Relaxed structures: Pnnm CaBr2(110) on R-3c Al2O3(11-23)

2 cells of CaBr2(110) on 2 of Al2O3(11-23), with [001] along [3-2-1-1]; the film is strained by +3.1% and −4.9% in the plane and +0.9% along its normal. The learned potential PET-MAD placed the film on the substrate, for up to three pairs of terminations. DFT then relaxed up to 6 Å on each side of the interface, with the rest of the substrate held and the rest of the film rigid, and the same atoms of each slab alone.

The interface (64 Al, 32 Br, 16 Ca and 96 O atoms), relaxed in r2SCAN+rVV10:
208
Lattice="-2.9097 7.9246 0 -10.229 0 0 0 0 50.4" pbc="T T F"
Al -5.813 0.337 7.669
Al -0.699 0.337 7.669
O -7.489 0.616 7.679
O -2.375 0.616 7.679
O -6.798 3.357 7.839
O -1.683 3.357 7.839
O -9.153 3.881 7.95
O -4.039 3.881 7.95
O -11.247 5.739 7.863
O -6.132 5.739 7.863
Al -7.748 4.957 8.023
Al -2.634 4.957 8.023
O -8.63 6.601 8.096
O -3.515 6.601 8.096
O -9.819 1.463 8.176
O -4.705 1.463 8.176
Al -8.183 2.3 8.164
Al -3.068 2.3 8.164
Al -10.634 4.222 8.854
Al -5.519 4.222 8.854
Al -10.568 6.993 8.877
Al -5.453 6.993 8.877
O -7.453 4.918 9.847
O -2.339 4.918 9.847
Al -9.975 1.388 10.037
Al -4.86 1.388 10.037
O -8.221 2.165 10.005
O -3.106 2.165 10.005
O -11.852 7.645 9.985
O -6.737 7.645 9.985
O -6.328 0.231 10.11
O -1.214 0.231 10.11
O -9.946 5.72 10.151
O -4.831 5.72 10.151
Al -8.204 6.515 10.23
Al -3.09 6.515 10.23
O -10.776 3.009 10.324
O -5.661 3.009 10.324
Al -7.439 3.528 10.992
Al -2.324 3.528 10.992
Al -7.76 0.737 11.221
Al -2.645 0.737 11.221
O -9.59 1.24 11.886
O -4.476 1.24 11.886
O -8.905 4.016 12.043
O -3.791 4.016 12.043
Al -10.02 5.634 12.044
Al -4.905 5.634 12.044
O -8.23 6.443 12.043
O -3.115 6.443 12.043
O -7.023 2.07 12.277
O -1.909 2.07 12.277
Al -10.348 2.879 12.277
Al -5.233 2.879 12.277
O -11.462 4.497 12.277
O -6.348 4.497 12.277
O -10.787 7.27 12.447
O -5.673 7.27 12.447
Al -12.577 7.768 13.084
Al -7.463 7.768 13.084
Al -7.79 5.013 13.317
Al -2.676 5.013 13.317
O -9.58 5.512 13.955
O -4.466 5.512 13.955
O -5.995 0.361 14.124
O -0.881 0.361 14.124
Al -7.11 1.978 14.125
Al -1.996 1.978 14.125
O -10.435 2.788 14.124
O -5.32 2.788 14.124
O -8.553 0.841 14.358
O -3.438 0.841 14.358
O -12.138 6.339 14.358
O -7.023 6.339 14.358
Al -10.348 7.148 14.357
Al -5.233 7.148 14.357
O -7.878 3.615 14.527
O -2.763 3.615 14.527
Al -9.668 4.113 15.165
Al -4.553 4.113 15.165
Al -9.995 1.358 15.398
Al -4.881 1.358 15.398
O -6.671 1.856 16.036
O -1.556 1.856 16.036
O -11.11 4.63 16.205
O -5.995 4.63 16.205
Al -12.225 6.247 16.205
Al -7.11 6.247 16.205
O -10.435 7.057 16.205
O -5.32 7.057 16.205
O -9.228 2.683 16.439
O -4.114 2.683 16.439
Al -7.438 3.492 16.438
Al -2.323 3.492 16.438
O -8.553 5.11 16.439
O -3.438 5.11 16.439
O -12.992 7.884 16.608
O -7.878 7.884 16.608
Al -6.758 0.457 17.246
Al -1.643 0.457 17.246
Al -9.995 5.627 17.478
Al -4.881 5.627 17.478
O -11.785 6.125 18.116
O -6.671 6.125 18.116
O -8.2 0.974 18.285
O -3.086 0.974 18.285
Al -9.315 2.592 18.286
Al -4.201 2.592 18.286
O -7.525 3.401 18.285
O -2.411 3.401 18.285
O -10.749 1.454 18.523
O -5.64 1.45 18.519
O -4.094 6.949 18.501
O -9.222 6.951 18.517
Al -12.541 7.767 18.54
Al -7.433 7.767 18.534
O -10.083 4.226 18.697
O -4.955 4.228 18.679
Al -11.875 4.737 19.348
Al -6.776 4.73 19.333
Al -7.093 1.944 19.561
Al -1.968 1.968 19.56
O -8.868 2.459 20.249
O -3.748 2.458 20.219
Al -4.154 6.841 20.315
O -8.215 5.254 20.371
O -3.086 5.261 20.387
Al -9.285 6.848 20.353
O -12.64 7.678 20.428
O -7.528 7.685 20.406
O -6.31 3.274 20.543
Al -4.524 4.107 20.549
O -11.425 3.281 20.61
Al -9.656 4.099 20.6
O -10.746 5.741 20.615
O -5.617 5.751 20.564
O -2.008 0.545 20.72
O -7.137 0.552 20.774
Al -8.96 1.124 21.539
Al -3.882 1.136 21.506
Al -12.104 6.29 21.75
Al -6.966 6.31 21.683
O -4.669 3.988 22.339
Al -6.333 3.177 22.359
O -9.804 4.02 22.446
O -8.818 6.698 22.436
Al -1.661 0.429 22.524
Al -1.227 3.205 22.479
O -3.734 6.717 22.478
O -10.433 1.511 22.621
O -5.321 1.545 22.569
Al -6.754 0.411 22.659
O -7.068 4.805 22.731
O -11.373 7.623 22.735
O -6.256 7.64 22.682
O -2.598 2.035 22.765
O -7.713 2.052 22.806
O -2.039 4.817 22.875
Al -8.711 5.086 23.227
Al -3.727 5.097 23.25
Ca -9.114 1.377 24.525
Ca -3.972 1.536 24.477
Br -4.549 4.296 25.339
Br -6.474 0.295 25.353
Br -8.188 4.508 25.469
Br -11.31 3.022 25.647
Br -5.63 7.653 26.056
Br -12.547 6.903 26.226
Ca -10.28 5.548 27.007
Ca -4.873 5.787 27.939
Br -5.871 3.13 28.435
Br -7.942 6.44 28.542
Br -1.768 4.786 29.264
Br -0.326 0.715 29.366
Br -3.573 1.548 31.021
Br -5.028 5.51 31.021
Ca -11.204 2.819 31.287
Ca -6.087 2.817 31.287
Ca -12.659 6.781 31.287
Ca -7.542 6.779 31.287
Br -7.148 0.122 31.551
Br -8.603 4.084 31.551
Br -0.427 0.781 33.227
Br -1.881 4.743 33.227
Br -5.711 2.965 34.158
Br -7.165 6.927 34.158
Br -9.22 3.617 35.832
Br -10.675 7.58 35.832
Ca -10.279 0.924 36.098
Ca -5.167 0.926 36.098
Ca -11.734 4.886 36.098
Ca -6.622 4.888 36.098
Br -2.565 2.191 36.362
Br -4.02 6.154 36.362
Br -6.244 2.77 37.999
Br -7.699 6.732 37.999
Br -9.755 1.077 38.957
Br -11.21 5.04 38.957
Br -3.21 1.656 40.439
Br -4.665 5.618 40.439
Ca -5.689 2.961 40.749
Ca -7.144 6.924 40.749
Ca -10.778 2.95 40.985
Ca -12.233 6.912 40.985
Br -6.622 0.337 41.52
Br -8.077 4.299 41.52
Br -10.408 0.831 42.77
Br -11.863 4.794 42.77

The strained slab of Pnnm CaBr2(110) alone (32 Br and 16 Ca atoms), relaxed in r2SCAN+rVV10:
48
Lattice="-2.9097 7.9246 0 -10.229 0 0 0 0 32" pbc="T T F"
Br -5.682 2.722 6.923
Br -7.137 6.684 6.923
Br -9.466 3.214 8.171
Br -10.921 7.177 8.171
Ca -5.31 0.603 8.707
Ca -6.765 4.566 8.707
Ca -10.4 0.59 8.944
Ca -11.855 4.552 8.944
Br -2.649 1.895 9.256
Br -4.104 5.857 9.256
Br -6.334 2.475 10.735
Br -7.789 6.437 10.735
Br -9.849 0.783 11.694
Br -11.304 4.745 11.694
Br -3.296 1.357 13.329
Br -4.751 5.32 13.329
Ca -10.927 2.628 13.595
Ca -5.81 2.626 13.594
Ca -12.382 6.59 13.595
Ca -7.265 6.589 13.594
Br -8.325 3.893 13.858
Br -9.78 7.856 13.858
Br -10.379 0.59 15.534
Br -11.833 4.552 15.534
Br -5.434 2.774 16.465
Br -6.888 6.737 16.465
Br -8.943 3.427 18.139
Br -10.398 7.389 18.139
Ca -10.002 0.733 18.405
Ca -4.89 0.735 18.405
Ca -11.457 4.696 18.405
Ca -6.345 4.698 18.405
Br -2.288 2.001 18.669
Br -3.743 5.963 18.669
Br -5.967 2.579 20.306
Br -7.422 6.542 20.306
Br -9.478 0.887 21.264
Br -10.932 4.849 21.264
Br -2.933 1.465 22.746
Br -4.388 5.428 22.746
Ca -5.412 2.771 23.056
Ca -6.866 6.733 23.056
Ca -10.501 2.759 23.292
Ca -11.956 6.721 23.292
Br -6.345 0.146 23.828
Br -7.8 4.109 23.828
Br -10.13 0.641 25.078
Br -11.585 4.603 25.078
